Relaxed structures: Pm-3m Ti3AlC(100) on Pm-3m NiAl(110)

2 cells of Ti3AlC(100) on 3 of NiAl(110), with [010] along [1-10]; the film is strained by +2.9% and −2.9% in the plane and +0.2% along its normal. The learned potential PET-MAD placed the film on the substrate, for up to three pairs of terminations. DFT then relaxed up to 6 Å on each side of the interface, with the rest of the substrate held and the rest of the film rigid, and the same atoms of each slab alone.

The interface (24 Al, 6 C, 18 Ni and 18 Ti atoms), relaxed in r2SCAN+rVV10:
66
Lattice="0 4.0408 0 -8.5717 0 0 0 0 35.84" pbc="T T F"
Al -7.144 0.004 6.591
Al -4.286 0.004 6.591
Al -1.429 0.004 6.591
Ni -5.715 2.023 6.729
Ni -2.857 2.023 6.729
Ni 0 2.023 6.729
Al -7.144 2.02 8.652
Al -4.287 2.02 8.652
Al -1.429 2.02 8.652
Ni -5.715 4.04 8.706
Ni -2.858 4.04 8.706
Ni -0.001 4.04 8.706
Al -7.144 0 10.683
Al -4.286 0 10.683
Al -1.429 0 10.683
Ni -5.714 2.02 10.675
Ni -2.857 2.02 10.675
Ni 0 2.02 10.675
Ni -8.515 0.002 12.704
Ni -5.772 0.002 12.704
Ni -2.857 0.002 12.717
Al -7.143 2.022 12.724
Al -4.328 2.022 12.684
Al -1.387 2.022 12.684
Ni -2.857 2.023 14.583
Al -4.397 0.003 14.652
Al -1.317 0.003 14.652
Ni -8.488 2.023 14.771
Ni -5.799 2.023 14.769
Al -7.143 0.003 14.922
Ni -2.857 0.003 16.335
Al -4.168 2.024 16.64
Al -1.548 2.024 16.642
Al -7.142 2.023 16.939
Ni -5.444 0.003 17.12
Ni -0.268 0.003 17.119
Ti -2.855 0.003 18.678
C -4.995 0.003 18.987
C -0.715 0.003 18.987
Ti -5.204 2.023 19.103
Ti -0.506 2.023 19.104
Ti -7.141 0.003 19.169
Al -2.855 2.023 21.028
Ti -4.889 0.003 21.076
Ti -0.82 0.003 21.076
Al -7.141 2.023 21.173
Ti -7.14 0.003 23.141
Ti -4.948 2.023 23.145
Ti -0.76 2.023 23.145
C -5 0.003 23.15
Ti -2.855 0.003 23.208
C -0.71 0.003 23.15
Ti -4.996 0.002 25.239
Ti -0.71 0.002 25.239
Al -7.142 2.024 25.228
Al -2.856 2.024 25.228
Ti -7.143 0 27.288
C -4.998 0.001 27.316
Ti -2.857 0 27.288
C -0.712 0.001 27.316
Ti -4.993 2.022 27.319
Ti -0.707 2.022 27.319
Ti -4.996 0.002 29.33
Ti -0.71 0.002 29.33
Al -7.136 2.024 29.252
Al -2.85 2.024 29.252

The strained slab of Pm-3m Ti3AlC(100) alone (6 Al, 6 C and 18 Ti atoms), relaxed in r2SCAN+rVV10:
30
Lattice="0 4.0408 0 -8.5717 0 0 0 0 24" pbc="T T F"
C -4.996 0.004 6.714
C -0.709 0.004 6.714
Ti -7.139 0.004 7.001
Ti -2.853 0.004 7
Ti -4.995 2.025 7.033
Ti -0.711 2.025 7.033
Al -7.139 2.025 8.947
Al -2.853 2.025 8.947
Ti -4.995 0.004 8.954
Ti -0.71 0.004 8.954
C -4.996 0.004 11.035
C -0.71 0.004 11.035
Ti -4.995 2.025 11.028
Ti -0.71 2.025 11.028
Ti -7.139 0.005 11.052
Ti -2.853 0.005 11.053
Ti -4.994 0.004 13.129
Ti -0.708 0.004 13.129
Al -7.14 2.026 13.119
Al -2.854 2.026 13.119
Ti -7.141 0.002 15.178
C -4.996 0.003 15.207
Ti -2.855 0.002 15.178
C -0.71 0.003 15.207
Ti -4.991 2.023 15.21
Ti -0.705 2.023 15.21
Al -7.134 2.025 17.142
Al -2.848 2.025 17.142
Ti -4.994 0.004 17.221
Ti -0.708 0.004 17.221

The interface (24 Al, 6 C, 18 Ni and 18 Ti atoms), relaxed in r2SCAN+rVV10:
66
Lattice="0 4.0408 0 -8.5717 0 0 0 0 35.84" pbc="T T F"
Al -7.144 0.004 6.524
Al -4.286 0.004 6.524
Al -1.429 0.004 6.524
Ni -5.715 2.023 6.662
Ni -2.857 2.023 6.662
Ni 0 2.023 6.662
Al -7.144 2.02 8.585
Al -4.287 2.02 8.585
Al -1.429 2.02 8.585
Ni -5.715 4.04 8.639
Ni -2.858 4.04 8.639
Ni -0.001 4.04 8.639
Al -7.144 0 10.617
Al -4.286 0 10.617
Al -1.429 0 10.617
Ni -5.714 2.02 10.608
Ni -2.857 2.02 10.608
Ni 0 2.02 10.608
Ni -2.903 0 12.649
Al -7.126 2.02 12.606
Al -4.277 2.02 12.618
Al -1.461 2.02 12.625
Ni -5.676 0 12.675
Ni 0 0 12.657
Al -1.516 0 14.607
Ni -8.561 2.02 14.554
Ni -5.657 2.02 14.589
Al -7.063 0 14.657
Ni -2.954 2.02 14.678
Al -4.293 0 14.848
Ni -0.042 0 16.406
Al -7.211 2.02 16.567
Al -1.357 2.02 16.598
Al -4.38 2.02 16.817
Ni -2.703 4.04 16.937
Ni -6.356 4.04 17.66
Ti -0.169 4.04 18.8
Ti -4.282 4.04 18.936
Al -2.316 2.02 19.035
Al -6.406 2.02 19.06
Ti -0.13 2.02 20.946
Ti -6.511 4.04 20.936
C -0.09 4.04 20.913
Ti -4.318 2.02 21.045
C -4.376 4.04 21.003
Ti -2.234 4.04 21.052
Al -6.525 2.02 23.05
Ti -0.061 4.04 23.045
Al -2.217 2.02 23.088
Ti -4.394 4.04 23.079
Ti -4.369 2.02 25.145
Ti -0.083 2.02 25.145
Ti -6.516 4.04 25.142
Ti -2.231 4.04 25.142
C -4.372 0 25.154
C -0.086 0 25.154
Ti -4.372 0.002 27.212
Ti -0.086 0.002 27.212
Al -6.515 2.023 27.243
Al -2.229 2.023 27.243
Ti -4.372 2.02 29.13
Ti -0.086 2.02 29.13
Ti -6.513 0.002 29.162
Ti -2.227 0.002 29.162
C -4.37 0.001 29.435
C -0.084 0.001 29.435

The strained slab of Pm-3m Ti3AlC(100) alone (6 Al, 6 C and 18 Ti atoms), relaxed in r2SCAN+rVV10:
30
Lattice="0 4.0408 0 -8.5717 0 0 0 0 24" pbc="T T F"
Ti -4.383 4.037 6.723
Ti -0.098 4.037 6.723
Al -6.527 2.017 6.827
Al -2.24 2.017 6.827
Ti -4.383 2.017 8.745
Ti -0.098 2.017 8.745
Ti -6.527 4.037 8.784
C -4.384 4.037 8.767
Ti -2.241 4.037 8.785
C -0.098 4.037 8.767
Ti -4.384 4.037 10.844
Ti -0.098 4.037 10.844
Al -6.527 2.017 10.863
Al -2.241 2.017 10.863
Ti -4.382 2.017 12.933
Ti -0.096 2.017 12.933
Ti -6.529 4.037 12.93
C -4.385 4.038 12.942
Ti -2.243 4.037 12.93
C -0.099 4.038 12.942
Al -6.527 2.02 15.032
Al -2.241 2.02 15.032
Ti -4.385 4.039 15.001
Ti -0.099 4.039 15.001
Ti -4.385 2.017 16.919
Ti -0.099 2.017 16.919
Ti -6.526 4.039 16.951
Ti -2.24 4.039 16.951
C -4.382 4.039 17.223
C -0.097 4.039 17.223
